Relaxed crystal structures

RbNa2Au3Sb2 (R-3m), relaxed in r2SCAN:
{"group": "R-3m", "cell": {"a": 5.937, "c": 21.526}, "sites": [["Rb", "3a", 0, 0, 0], ["Na", "6c", 0, 0, 0.423], ["Au", "9d", 0.5, 0, 0.5], ["Sb", "6c", 0, 0, 0.2633]]}

K5AuSb2 (R-3m), relaxed in r2SCAN:
{"group": "R-3m", "cell": {"a": 5.94, "c": 28.835}, "sites": [["Au", "3a", 0, 0, 0], ["Sb", "6c", 0, 0, 0.0919], ["K", "6c", 0, 0, 0.2166], ["K", "6c", 0, 0, 0.3672], ["K", "3b", 0, 0, 0.5]]}

Rb3KAu2Sb2 (Pm), relaxed in r2SCAN:
{"group": "Pm", "cell": {"a": 6.929, "b": 6.856, "c": 6.558, "beta": 108.25}, "sites": [["K", "1a", 0.4945, 0, 0.1595], ["Rb", "1a", 0.169, 0, 0.5021], ["Rb", "1b", 0.5379, 0.5, 0.8247], ["Rb", "1b", 0.8632, 0.5, 0.4791], ["Sb", "1a", 0.7501, 0, 0.7473], ["Sb", "1b", 0.2829, 0.5, 0.2375], ["Au", "2c", 0.0224, 0.2481, -0.0117]]}
